Relaxed structures from a DFT study of interstitial H in amorphous In-Ga oxide (In:Ga = 1:5)

They can include metastable forms and reference structures, such as a clean host or a free molecule. Learned potentials proposed many of the starting structures, and made any amorphous part.

A periodic cell (Ga60HIn12O108, charge -1), relaxed in r2SCAN:
181
Lattice="13.1346 0 0 0 13.1346 0 0 0 13.1346" pbc="T T T"
O 9.368 1.814 0.177
O 6.557 9.601 0.186
Ga 0.534 6.545 0.441
Ga 2.193 9.401 0.475
O 1.005 12.606 0.455
Ga 10.408 7.543 0.656
O 11.619 10.946 0.711
O 7.659 4.591 0.83
O 9.366 9.08 0.764
O 8.648 11.563 1.042
Ga 3.111 2.107 1.208
Ga 0.044 3.386 1.156
O 4.503 7.367 1.202
O 1.776 7.728 1.238
O 6.833 0.675 1.328
In 6.345 2.959 1.43
O 0.133 5.184 1.621
O 3.438 0.359 1.834
Ga 10.087 2.155 1.788
Ga 5.163 12.8 1.85
O 4.322 3.238 1.938
In 5.507 9.055 1.938
O 1.479 2.498 1.969
O 9.999 6.271 1.951
Ga 1.947 12.37 1.986
O 11.788 2.684 2.09
O 2.268 10.501 2.068
O 11.66 8.203 2.167
Ga 8.19 12.863 2.229
Ga 8.678 5.079 2.26
Ga 11.713 10.039 2.332
Ga 8.597 10.123 2.273
O 5.305 11.055 2.468
Ga 3.176 7.226 2.599
O 7.421 8.796 2.82
O 9.619 0.696 2.892
O 9.44 3.541 2.884
O 2.672 5.483 2.965
O 10.157 10.453 3.266
Ga 10.875 7.135 3.423
O 1.286 0.041 3.514
O 6.705 2.983 3.458
Ga 3.826 4.122 3.521
O 12.982 10.47 3.489
O 4.411 8.316 3.585
Ga 1.494 9.773 3.637
O 7.808 11.588 3.553
O 5.558 0.177 3.679
In 0.72 5.389 3.69
O 7.752 5.826 3.674
Ga 1.303 1.967 3.768
O 1.795 7.968 3.951
In 11.146 3.782 4.093
O 11.834 5.78 4.145
Ga 7.906 7.636 4.186
Ga 6.058 11.565 4.156
O 0.141 3.383 4.344
O 2.915 2.737 4.37
O 9.671 8.019 4.441
Ga 6.653 4.553 4.469
O 4.968 5.11 4.47
Ga 9.932 0.595 4.755
In 6.303 1.535 5.087
O 11.192 1.888 5.127
Ga 10.043 10.341 5.098
Ga 4.991 8.583 5.346
O 5.058 10.497 5.35
O 1.804 10.637 5.269
Ga 1.485 12.534 5.286
O 8.407 1.372 5.496
O 6.695 7.844 5.524
O 1.25 5.857 5.636
O 1.143 1.349 5.669
O 9.93 12.163 5.68
O 9.851 4.383 5.797
Ga 2.106 7.479 5.759
O 3.222 13.083 5.912
O 7.133 3.695 6.041
O 11.543 9.528 5.954
Ga 3.076 1.932 6.085
Ga 12.765 2.352 6.124
O 6.331 12.61 6.115
O 8.598 9.98 6.235
O 13.027 12.029 6.215
O 4.836 2.335 6.352
Ga 8.819 2.967 6.355
O 3.805 7.615 6.354
Ga 0.185 10.146 6.359
Ga 4.577 11.971 6.472
O 1.102 8.535 6.884
In 8.156 11.914 6.949
O 12.374 3.943 7.024
O 9.287 7.225 6.987
Ga 0.1 5.585 7.061
Ga 10.154 5.598 7.147
O 11.737 6.65 7.148
Ga 10.819 8.262 7.063
In 7.627 8.428 7.395
O 2.252 2.895 7.578
In 5.727 3.83 7.686
O 4.153 5.226 7.709
O 12.44 1.466 7.772
O 5.566 8.746 7.765
Ga 12.754 12.798 7.84
O 9.442 2.387 7.987
Ga 4.485 7.095 8.213
O 4.33 11.432 8.208
O 6.596 1.825 8.29
O 7.152 5.243 8.331
O 0.027 10.171 8.322
Ga 2.622 4.546 8.438
O 1.3 5.822 8.352
O 10.358 9.235 8.637
O 1.305 12.891 8.554
H 7.98 4.878 8.685
Ga 1.44 8.873 8.745
O 7.373 10.557 8.691
O 3.552 0.758 8.791
Ga 1.868 1.542 8.8
In 11.397 3.017 8.772
O 10.074 4.854 8.827
O 8.535 12.816 8.795
Ga 5.559 10.203 8.857
O 11.418 12.179 8.948
Ga 8.229 1.477 9.022
O 3 7.763 9.169
Ga 5.101 1.523 9.341
Ga 11.662 10.375 9.319
Ga 2.811 12.035 9.323
O 7.915 7.62 9.392
O 2.397 10.216 9.725
O 4.886 3.311 9.753
Ga 6.423 6.48 9.843
Ga 9.484 8.271 10.033
Ga 8.182 11.475 10.139
O 1.02 2.209 10.236
O 12.313 4.343 10.188
O 0.628 7.907 10.174
O 2.399 4.669 10.287
Ga 10.851 5.417 10.43
O 10.91 1.779 10.503
Ga 1.969 6.532 10.505
O 10.909 7.232 10.542
Ga 11.107 13.097 10.543
O 5.117 9.974 10.602
O 5.378 0.519 10.81
O 8.179 1.786 10.837
Ga 3.432 9.18 10.906
O 6.995 4.927 10.973
Ga 0.79 3.987 11.092
O 11.594 9.946 11.107
O 9.695 12.107 11.135
O 2.547 12.638 11.078
O 8.698 9.516 11.21
Ga 5.447 3.892 11.424
Ga 12.525 8.373 11.428
O 12.587 12.706 11.546
O 7.091 11.78 11.57
Ga 9.664 2.534 11.665
O 9.788 4.405 11.699
O 6.203 7.362 11.742
O 3.151 7.499 11.686
Ga 3.953 0.264 11.932
In 1.041 0.95 11.942
O 0.924 5.752 11.977
In 6.992 0.658 12.221
Ga 8.186 5.265 12.298
Ga 5.577 10.774 12.264
Ga 7.624 8.401 12.379
O 4.515 4.958 12.522
O 0.722 9.691 12.525
O 3.006 1.719 12.573
O 6.02 2.522 12.593
O 0.28 2.904 12.573
Ga 4.628 6.74 12.589
O 8.861 6.962 12.587
O 3.678 9.927 12.674
In 9.88 10.726 12.659
Ga 13.048 11.34 12.738
O 12.07 7.365 12.91
O 5.001 12.381 13.088

A periodic cell (Ga60HIn12O108, charge -1), relaxed in HSE06:
181
Lattice="13.1346 0 0 0 13.1346 0 0 0 13.1346" pbc="T T T"
O 9.39 1.812 0.17
O 6.59 9.597 0.185
Ga 0.549 6.561 0.425
Ga 2.176 9.447 0.542
O 1 12.657 0.483
Ga 10.411 7.536 0.672
O 11.625 10.945 0.722
O 7.662 4.584 0.844
O 9.396 9.081 0.771
O 8.676 11.549 1.045
Ga 0.057 3.388 1.144
Ga 3.115 2.104 1.208
O 4.509 7.377 1.187
O 1.784 7.739 1.236
O 6.839 0.675 1.329
In 6.341 2.969 1.444
O 0.157 5.187 1.595
O 3.453 0.365 1.842
Ga 10.1 2.15 1.782
O 4.32 3.243 1.931
In 5.52 9.052 1.918
Ga 5.17 12.795 1.856
O 1.488 2.503 1.969
O 9.99 6.266 1.958
Ga 1.949 12.402 2.002
O 11.794 2.692 2.063
O 2.26 10.543 2.116
O 11.651 8.193 2.174
Ga 8.197 12.852 2.214
Ga 8.677 5.071 2.274
Ga 11.702 10.028 2.34
Ga 8.605 10.113 2.272
O 5.323 11.047 2.458
Ga 3.182 7.235 2.588
O 7.429 8.787 2.811
O 9.611 0.697 2.884
O 9.457 3.537 2.876
O 2.669 5.496 2.959
O 10.149 10.42 3.291
Ga 10.873 7.118 3.426
O 1.289 0.057 3.529
O 6.695 2.984 3.462
Ga 3.814 4.129 3.508
O 12.964 10.451 3.502
O 7.806 11.584 3.536
O 4.437 8.31 3.557
O 5.565 0.164 3.683
In 0.72 5.365 3.661
O 7.734 5.82 3.671
Ga 1.486 9.797 3.663
Ga 1.304 1.975 3.769
O 1.834 8.005 3.947
In 11.145 3.774 4.095
O 11.841 5.754 4.11
Ga 6.064 11.554 4.146
Ga 7.905 7.628 4.179
O 0.136 3.379 4.32
O 2.913 2.745 4.37
O 4.958 5.11 4.45
Ga 6.636 4.553 4.472
O 9.67 7.965 4.463
Ga 9.902 0.615 4.749
In 6.296 1.526 5.075
O 11.191 1.877 5.097
Ga 10.044 10.385 5.123
Ga 4.985 8.583 5.316
O 5.055 10.499 5.338
O 1.789 10.659 5.287
Ga 1.48 12.548 5.301
O 8.389 1.412 5.475
O 6.696 7.877 5.514
O 1.228 5.884 5.588
O 1.14 1.357 5.669
Ga 2.107 7.488 5.747
O 9.884 12.191 5.681
O 9.831 4.385 5.783
O 3.223 13.088 5.924
O 11.53 9.556 5.973
Ga 3.088 1.934 6.079
Ga 12.745 2.318 6.114
O 7.115 3.729 6.053
O 6.335 12.596 6.12
O 13.029 12.036 6.238
O 4.851 2.327 6.337
O 3.813 7.621 6.334
O 8.616 9.985 6.274
Ga 8.789 2.99 6.356
Ga 0.185 10.152 6.379
Ga 4.577 11.966 6.471
O 1.1 8.538 6.869
O 12.334 3.915 6.974
Ga 0.051 5.564 6.977
O 9.257 7.228 7.01
Ga 10.787 8.262 7.032
In 8.135 11.904 6.972
Ga 10.123 5.603 7.128
O 11.7 6.645 7.073
In 7.599 8.429 7.39
O 2.283 2.864 7.584
In 5.712 3.825 7.694
O 4.135 5.201 7.692
O 12.415 1.455 7.766
O 5.561 8.752 7.804
Ga 12.774 12.802 7.861
O 9.426 2.401 7.978
Ga 4.47 7.071 8.207
O 4.326 11.424 8.203
O 6.593 1.827 8.306
O 1.189 5.715 8.312
O 0.06 10.164 8.335
Ga 2.582 4.554 8.403
O 7.149 5.208 8.363
O 10.392 9.213 8.637
O 1.328 12.896 8.558
In 11.391 3.012 8.748
H 7.965 4.834 8.723
Ga 1.453 8.834 8.74
O 7.353 10.59 8.729
O 3.58 0.742 8.831
Ga 1.913 1.535 8.821
O 10.085 4.845 8.802
O 8.55 12.827 8.79
Ga 5.545 10.204 8.893
Ga 8.231 1.484 9.019
O 11.457 12.161 8.973
O 2.913 7.628 9.073
Ga 11.692 10.357 9.326
Ga 2.819 12.017 9.325
Ga 5.116 1.527 9.371
O 7.907 7.631 9.381
O 2.44 10.172 9.715
O 4.902 3.31 9.768
Ga 6.418 6.484 9.832
Ga 9.473 8.286 10.009
Ga 8.195 11.512 10.145
O 1.051 2.203 10.243
O 12.289 4.303 10.203
O 0.616 7.889 10.167
O 2.385 4.689 10.256
Ga 10.828 5.374 10.418
O 10.899 1.763 10.483
Ga 2.001 6.552 10.5
O 10.872 7.193 10.531
O 5.092 10.064 10.649
Ga 11.128 13.088 10.554
O 5.389 0.533 10.843
O 8.187 1.778 10.836
O 6.986 4.953 10.995
Ga 3.408 9.302 11.042
Ga 0.797 4 11.074
O 11.595 9.883 11.096
O 9.733 12.067 11.124
O 2.557 12.608 11.084
O 8.71 9.498 11.22
Ga 12.411 8.241 11.332
Ga 5.444 3.915 11.431
O 3.189 7.556 11.631
O 7.139 11.827 11.596
O 12.598 12.714 11.571
Ga 9.674 2.521 11.658
O 9.768 4.391 11.687
O 6.204 7.385 11.725
Ga 3.954 0.242 11.936
In 1.05 0.959 11.946
O 0.94 5.775 11.961
In 6.993 0.701 12.234
Ga 8.183 5.26 12.315
Ga 5.657 10.813 12.288
Ga 7.634 8.389 12.367
O 4.491 4.996 12.488
O 3.014 1.693 12.58
O 6.037 2.557 12.609
O 0.315 2.917 12.564
Ga 4.631 6.773 12.569
O 8.855 6.952 12.611
O 0.781 9.762 12.551
In 9.901 10.71 12.661
O 3.701 9.943 12.787
Ga 13.07 11.361 12.776
O 12.065 7.358 12.909
O 5.017 12.387 13.098

A periodic cell (Ga60HIn12O108, charge -1), relaxed in r2SCAN:
181
Lattice="13.1346 0 0 0 13.1346 0 0 0 13.1346" pbc="T T T"
O 9.376 1.806 0.125
O 6.612 9.688 0.054
In 5.849 3.366 0.389
Ga 0.637 6.364 0.405
O 1.099 12.549 0.547
O 7.594 4.727 0.623
Ga 10.517 7.438 0.634
O 9.357 8.965 0.747
Ga 2.086 9.31 0.708
O 11.714 10.861 0.862
O 4.66 7.086 1.122
O 8.758 11.432 1.098
O 6.891 0.426 1.331
Ga 3.095 2.062 1.337
Ga 0.015 3.286 1.26
O 1.838 7.534 1.265
In 5.316 9.088 1.621
O 0.304 5.073 1.661
Ga 9.949 2.115 1.812
O 4.208 3.422 1.777
Ga 5.222 12.79 1.824
O 3.482 0.333 1.924
O 9.982 6.131 1.865
O 1.401 2.308 2.023
O 11.647 2.734 2.118
Ga 8.584 4.98 2.12
Ga 2.02 12.317 2.088
O 11.61 8.11 2.151
O 2.135 10.43 2.234
Ga 8.552 10.012 2.311
Ga 8.208 12.721 2.264
O 5.276 11.011 2.408
Ga 3.291 6.968 2.455
Ga 11.693 9.932 2.48
O 7.285 8.69 2.577
O 9.611 0.617 2.908
O 9.267 3.478 2.911
O 2.861 5.354 3.187
O 4.235 8.338 3.331
Ga 10.811 6.992 3.389
O 10.097 10.284 3.361
O 7.577 5.744 3.483
O 6.085 2.991 3.632
Ga 4.165 3.899 3.636
O 7.788 11.42 3.564
O 1.304 13.082 3.6
O 5.563 0.075 3.697
O 12.886 10.262 3.743
Ga 1.335 1.897 3.845
In 0.842 5.363 3.795
Ga 1.439 9.633 3.787
Ga 7.762 7.556 3.952
O 1.658 7.815 4.037
In 11.129 3.74 4.063
O 11.888 5.709 4.081
Ga 6.023 11.467 4.118
O 9.516 7.789 4.345
O 3.016 2.592 4.374
O 0.171 3.334 4.369
Ga 6.717 4.48 4.492
Ga 9.881 0.597 4.788
O 5 4.991 4.932
Ga 4.853 8.591 5.048
In 6.244 1.427 5.103
O 11.188 1.855 5.13
Ga 9.941 10.376 5.198
O 6.572 7.955 5.277
O 4.952 10.451 5.283
O 8.358 1.462 5.413
O 1.796 10.55 5.378
Ga 1.493 12.448 5.359
O 1.154 1.303 5.713
O 9.798 12.176 5.728
O 9.873 4.357 5.769
O 1.272 5.768 5.828
Ga 2.055 7.444 5.828
O 3.222 13.006 5.999
Ga 3.098 1.822 6.117
Ga 12.764 2.328 6.137
O 11.439 9.557 6.063
O 6.325 12.474 6.106
O 7.247 3.858 6.167
O 3.789 7.771 6.266
O 13.042 11.991 6.309
Ga 8.831 2.957 6.394
O 8.546 9.916 6.366
Ga 0.127 10.087 6.415
O 4.855 2.251 6.46
Ga 4.583 11.87 6.505
O 12.337 3.923 7.025
O 9.24 7.185 6.997
O 1.006 8.455 6.954
In 5.385 4.265 7.053
Ga 10.143 5.576 7.118
Ga 13.133 5.602 7.147
O 11.677 6.686 7.112
In 8.079 11.872 7.124
In 7.444 8.19 7.208
Ga 10.71 8.288 7.156
O 3.736 5.39 7.513
O 2.258 2.809 7.605
O 6.361 6.174 7.654
O 12.48 1.458 7.806
Ga 12.85 12.81 7.92
O 9.499 2.341 7.98
Ga 4.42 7.098 8.048
O 5.568 8.653 8.088
O 6.771 1.225 8.243
O 4.292 11.339 8.244
Ga 2.396 4.521 8.319
O 0.114 10.174 8.413
O 1.411 12.901 8.636
O 0.948 5.544 8.678
O 10.389 9.291 8.726
In 11.401 3.005 8.773
O 10.108 4.857 8.817
Ga 1.483 8.872 8.814
O 3.707 0.767 8.941
Ga 2.026 1.519 8.923
O 7.284 10.753 8.859
O 8.929 12.733 8.87
O 2.857 7.588 8.963
Ga 5.553 10.197 9.024
Ga 8.368 1.356 9.053
O 5.219 3.491 9.138
O 11.593 12.176 9.094
Ga 5.304 1.627 9.197
Ga 6.836 6.296 9.441
O 8.017 7.659 9.39
Ga 11.74 10.369 9.406
Ga 2.874 11.979 9.407
O 5.081 6.348 9.939
O 2.483 10.146 9.902
Ga 9.548 8.31 10.121
O 2.749 4.67 10.185
Ga 8.325 11.546 10.235
O 1.178 2.251 10.348
H 7.759 4.056 10.291
O 12.249 4.251 10.309
O 0.733 7.903 10.279
Ga 4.598 4.609 10.44
Ga 10.849 5.431 10.437
Ga 2.085 6.545 10.428
O 11.063 7.251 10.4
O 10.97 1.773 10.54
O 7.405 4.911 10.589
Ga 11.198 13.104 10.648
O 8.234 2.078 10.767
O 5.09 10.155 10.802
O 5.418 1.249 11.026
O 2.656 12.67 11.127
Ga 0.7 3.902 11.185
O 8.749 9.632 11.226
O 11.65 9.889 11.198
Ga 3.457 9.319 11.275
O 9.814 12.137 11.303
Ga 12.516 8.259 11.411
O 7.162 12.205 11.498
O 3.347 7.477 11.625
Ga 9.776 2.644 11.675
O 9.812 4.5 11.74
O 12.66 12.68 11.68
Ga 4.045 0.43 11.893
O 1.148 5.596 11.925
In 1.106 0.911 12.062
O 4.849 4.813 12.246
Ga 8.152 5.57 12.219
O 6.723 7.032 12.195
Ga 5.909 11.072 12.226
O 9.248 7.067 12.314
In 7.121 1.069 12.382
Ga 4.876 6.675 12.458
Ga 7.886 8.48 12.567
O 0.781 9.653 12.616
O 2.999 1.756 12.676
O 0.201 2.821 12.657
In 10.032 10.702 12.747
O 12.197 7.199 12.892
Ga 13.124 11.299 12.864
O 4.923 12.397 13.041
O 3.7 9.712 13.102

A periodic cell (Ga60HIn12O108, charge -1), relaxed in HSE06:
181
Lattice="13.1346 0 0 0 13.1346 0 0 0 13.1346" pbc="T T T"
O 9.393 1.805 0.129
O 6.613 9.682 0.053
In 5.842 3.369 0.38
Ga 0.64 6.367 0.402
O 7.59 4.719 0.617
Ga 10.511 7.43 0.63
O 1.08 12.586 0.574
O 9.358 8.96 0.739
Ga 2.091 9.328 0.714
O 11.701 10.857 0.859
O 4.644 7.097 1.131
O 8.781 11.419 1.105
O 6.89 0.4 1.321
Ga 3.101 2.06 1.347
Ga 0.021 3.28 1.266
O 1.835 7.545 1.258
In 5.328 9.08 1.623
O 0.317 5.067 1.652
Ga 9.962 2.108 1.813
O 4.215 3.417 1.783
Ga 5.223 12.775 1.822
O 3.49 0.332 1.928
O 9.973 6.122 1.852
O 1.413 2.319 2.035
O 11.656 2.726 2.123
Ga 8.579 4.973 2.113
O 11.591 8.104 2.148
Ga 2.019 12.333 2.098
O 2.143 10.452 2.238
Ga 8.554 10.005 2.313
Ga 8.212 12.71 2.252
O 5.282 11 2.405
Ga 3.272 6.992 2.473
Ga 11.675 9.923 2.474
O 7.294 8.681 2.572
O 9.596 0.62 2.909
O 9.285 3.481 2.895
O 2.851 5.365 3.189
O 4.265 8.334 3.333
Ga 10.807 6.969 3.373
O 10.087 10.252 3.379
O 7.561 5.73 3.469
O 7.784 11.415 3.549
O 6.084 2.985 3.646
Ga 4.157 3.903 3.638
O 1.315 13.095 3.614
O 5.569 0.062 3.698
O 12.88 10.269 3.713
In 0.841 5.329 3.788
Ga 1.432 9.661 3.782
Ga 1.339 1.9 3.854
Ga 7.76 7.539 3.94
O 11.891 5.684 4.047
O 1.693 7.854 4.025
In 11.125 3.73 4.06
Ga 6.024 11.458 4.109
O 9.511 7.734 4.341
O 3.012 2.601 4.384
O 0.167 3.326 4.366
Ga 6.709 4.475 4.493
Ga 9.86 0.611 4.787
O 4.996 4.982 4.927
In 6.238 1.419 5.09
O 11.184 1.85 5.118
Ga 4.859 8.595 5.051
Ga 9.947 10.394 5.213
O 6.583 7.966 5.269
O 4.961 10.458 5.286
O 8.346 1.487 5.407
O 1.776 10.57 5.373
Ga 1.493 12.464 5.374
O 1.154 1.312 5.723
O 9.773 12.188 5.723
O 9.878 4.347 5.77
O 1.249 5.799 5.799
Ga 2.054 7.463 5.814
O 3.225 13.014 6.01
Ga 3.105 1.829 6.125
Ga 12.75 2.315 6.136
O 11.445 9.569 6.069
O 6.331 12.475 6.118
O 7.251 3.895 6.174
O 3.789 7.774 6.26
O 13.053 12 6.336
O 4.865 2.258 6.44
Ga 8.814 2.969 6.4
O 8.557 9.919 6.381
Ga 0.134 10.099 6.435
Ga 4.59 11.878 6.509
O 12.337 3.91 7.019
O 9.249 7.191 7.001
O 1.024 8.475 6.953
In 5.386 4.263 7.053
Ga 10.144 5.581 7.101
Ga 13.131 5.588 7.128
O 11.679 6.68 7.091
Ga 10.72 8.287 7.149
In 8.072 11.861 7.132
In 7.447 8.18 7.192
O 3.746 5.388 7.507
O 2.282 2.806 7.623
O 6.361 6.181 7.646
O 12.453 1.456 7.803
Ga 12.856 12.821 7.94
O 9.481 2.351 7.984
Ga 4.421 7.101 8.04
O 5.581 8.655 8.082
O 4.293 11.34 8.244
O 6.763 1.238 8.266
Ga 2.406 4.528 8.319
O 0.12 10.164 8.426
O 1.415 12.918 8.65
O 0.944 5.527 8.651
O 10.414 9.277 8.724
In 11.386 3 8.761
O 10.112 4.851 8.793
Ga 1.491 8.867 8.821
Ga 2.048 1.525 8.945
O 7.276 10.771 8.872
O 8.919 12.734 8.864
O 3.715 0.766 8.954
O 2.856 7.581 8.96
Ga 5.552 10.195 9.024
Ga 8.364 1.355 9.056
O 5.206 3.495 9.141
O 11.612 12.172 9.115
Ga 5.304 1.634 9.219
Ga 6.836 6.315 9.427
O 8.021 7.668 9.374
Ga 11.749 10.366 9.416
Ga 2.874 11.98 9.412
O 5.088 6.36 9.921
O 2.498 10.142 9.901
Ga 9.545 8.319 10.107
O 2.762 4.7 10.176
Ga 8.318 11.563 10.238
H 7.79 4.098 10.265
O 12.233 4.235 10.3
O 0.739 7.895 10.286
O 1.2 2.262 10.367
Ga 4.603 4.632 10.43
Ga 10.825 5.405 10.423
Ga 2.102 6.549 10.437
O 11.036 7.223 10.395
O 10.953 1.764 10.531
O 7.413 4.933 10.572
Ga 11.201 13.101 10.663
O 8.229 2.053 10.778
O 5.092 10.16 10.802
O 5.407 1.237 11.039
O 2.649 12.679 11.127
Ga 0.672 3.899 11.195
O 8.75 9.618 11.229
O 11.643 9.847 11.189
Ga 3.464 9.323 11.284
O 9.826 12.107 11.291
Ga 12.474 8.203 11.369
O 7.17 12.207 11.516
O 3.365 7.478 11.619
Ga 9.765 2.63 11.675
O 9.791 4.484 11.719
O 12.658 12.691 11.702
Ga 4.037 0.422 11.906
O 1.141 5.589 11.922
In 1.105 0.915 12.069
O 4.86 4.822 12.237
Ga 8.137 5.573 12.22
O 6.719 7.033 12.208
Ga 5.914 11.068 12.228
O 9.241 7.056 12.322
In 7.102 1.075 12.386
Ga 4.875 6.677 12.479
Ga 7.889 8.476 12.566
O 0.804 9.703 12.633
O 2.995 1.741 12.693
O 0.195 2.815 12.664
In 10.033 10.688 12.743
O 12.198 7.201 12.892
Ga 13.127 11.319 12.896
O 4.917 12.383 13.04
O 3.708 9.699 13.107

A periodic cell (Ga60In12O108), relaxed in r2SCAN:
180
Lattice="13.1346 0 0 0 13.1346 0 0 0 13.1346" pbc="T T T"
O 9.309 1.815 0.134
O 3.981 9.445 0.161
O 6.733 9.863 0.181
Ga 0.611 6.406 0.39
O 7.601 4.873 0.515
Ga 10.451 7.405 0.605
O 1.151 12.648 0.615
O 9.398 9.015 0.693
O 11.967 10.686 0.745
Ga 2.281 9.353 0.846
O 8.88 11.556 1.033
In 5.562 4.723 1.1
O 6.934 0.537 1.27
Ga 0.018 3.315 1.288
O 4.624 6.726 1.3
O 1.824 7.59 1.274
Ga 3.119 2.118 1.395
O 0.264 5.124 1.668
Ga 9.979 2.122 1.805
In 5.454 9.219 1.75
O 9.817 6.194 1.872
Ga 5.293 12.905 1.883
O 3.561 0.427 2.047
O 4.155 3.462 2.016
O 1.423 2.371 2.073
O 11.702 2.646 2.13
O 11.61 8.054 2.116
Ga 2.085 12.407 2.143
Ga 8.416 4.923 2.186
Ga 8.631 10.099 2.228
O 2.218 10.52 2.295
Ga 8.249 12.786 2.25
Ga 11.779 9.874 2.426
O 5.274 11.165 2.521
Ga 3.182 7.075 2.591
O 7.376 8.759 2.601
O 6.726 3.967 2.675
O 9.636 0.645 2.935
O 9.371 3.501 2.885
O 10.198 10.412 3.222
O 2.691 5.463 3.318
O 4.31 8.391 3.316
Ga 10.705 7.014 3.355
O 7.816 11.452 3.494
O 1.319 13.121 3.65
O 12.913 10.218 3.746
O 5.834 0.287 3.775
Ga 3.818 4.062 3.773
In 0.656 5.405 3.837
O 7.946 5.898 3.817
Ga 1.494 9.717 3.831
Ga 1.266 1.921 3.885
O 1.763 7.891 4.006
In 11.094 3.697 4.088
O 11.738 5.725 4.113
Ga 7.846 7.713 4.051
Ga 6.092 11.599 4.19
O 9.617 8.12 4.333
O 0.111 3.358 4.397
Ga 6.793 4.574 4.387
O 2.919 2.635 4.472
Ga 9.977 0.429 4.802
O 5.054 4.808 4.874
Ga 4.857 8.66 5.083
Ga 9.985 10.127 5.07
O 11.189 1.793 5.171
O 6.551 7.983 5.3
O 4.921 10.513 5.252
O 1.821 10.608 5.418
Ga 1.508 12.493 5.421
O 8.48 1.211 5.581
In 6.374 1.282 5.569
O 9.888 11.965 5.662
O 1.142 1.322 5.769
O 7.179 3.439 5.835
O 9.852 4.291 5.811
O 1.196 5.822 5.835
Ga 2.029 7.463 5.827
O 11.491 9.475 6.056
O 3.251 13.024 6.072
Ga 3.07 1.835 6.183
Ga 12.724 2.282 6.206
O 3.77 7.773 6.225
O 6.363 12.352 6.196
O 8.551 9.794 6.285
Ga 8.899 2.836 6.369
Ga 0.108 10.123 6.41
O 13.065 12.027 6.365
O 4.822 2.27 6.479
Ga 4.56 11.807 6.57
O 9.34 7.175 6.904
O 1 8.501 6.931
O 12.335 3.89 7.071
In 5.513 4.22 7.067
Ga 10.16 5.54 7.129
In 8.211 11.679 7.091
In 7.492 8.11 7.211
Ga 10.818 8.232 7.209
Ga 0.071 5.519 7.271
O 11.739 6.607 7.282
O 3.835 5.401 7.412
O 6.811 5.858 7.494
O 2.341 2.802 7.696
O 12.471 1.424 7.87
O 9.506 2.267 8.002
O 5.558 8.603 7.998
Ga 12.922 12.798 8.013
Ga 4.337 7.137 8.064
O 6.737 1.303 8.262
O 4.328 11.325 8.314
Ga 2.648 4.498 8.437
O 0.074 10.197 8.398
O 10.396 9.282 8.739
O 1.506 12.961 8.683
In 11.38 2.958 8.805
O 10.032 4.776 8.794
O 1.088 5.413 8.754
Ga 1.443 8.905 8.793
O 7.283 10.591 8.849
O 8.888 12.612 8.845
O 2.785 7.606 8.921
Ga 8.376 1.25 9.022
Ga 2.146 1.554 9.038
Ga 5.535 10.083 9.075
O 3.824 0.799 9.224
O 5.152 3.524 9.158
O 11.619 12.193 9.164
Ga 6.98 6.111 9.302
O 8.008 7.624 9.314
Ga 5.407 1.722 9.427
Ga 11.732 10.378 9.431
Ga 2.931 12.003 9.486
O 5.184 6.444 9.686
O 2.404 10.204 9.844
Ga 9.477 8.292 10.098
O 2.995 4.803 10.246
O 0.701 7.888 10.245
Ga 8.327 11.404 10.22
O 12.217 4.267 10.288
O 10.963 7.163 10.293
O 1.243 2.311 10.416
Ga 10.741 5.347 10.396
Ga 2.089 6.523 10.394
Ga 4.902 4.77 10.515
O 11.011 1.789 10.621
O 7.149 4.9 10.642
Ga 11.225 13.118 10.721
O 8.288 1.809 10.791
O 4.924 10.14 10.846
Ga 0.632 3.925 11.211
Ga 12.346 8.045 11.216
O 8.771 9.657 11.194
O 11.739 9.813 11.203
O 2.724 12.658 11.239
O 5.574 1.406 11.304
O 9.802 12.149 11.326
Ga 3.173 9.46 11.376
O 7.062 12.067 11.38
O 3.237 7.592 11.601
Ga 9.707 2.648 11.656
O 9.741 4.489 11.716
O 12.739 12.683 11.695
O 1.121 5.609 11.915
Ga 4.113 0.49 11.957
In 1.151 0.971 12.119
Ga 8.047 5.601 12.061
O 9.159 7.117 12.22
Ga 5.801 11.012 12.247
O 4.782 5.074 12.329
O 6.561 7.269 12.328
In 7.363 0.765 12.355
Ga 4.733 6.97 12.515
O 1.426 9.933 12.476
Ga 7.865 8.561 12.583
O 3.051 1.798 12.749
O 0.192 2.846 12.689
In 10.187 10.698 12.728
O 12.157 7.211 12.847
Ga 0.224 11.319 12.82
O 4.934 12.402 13.108
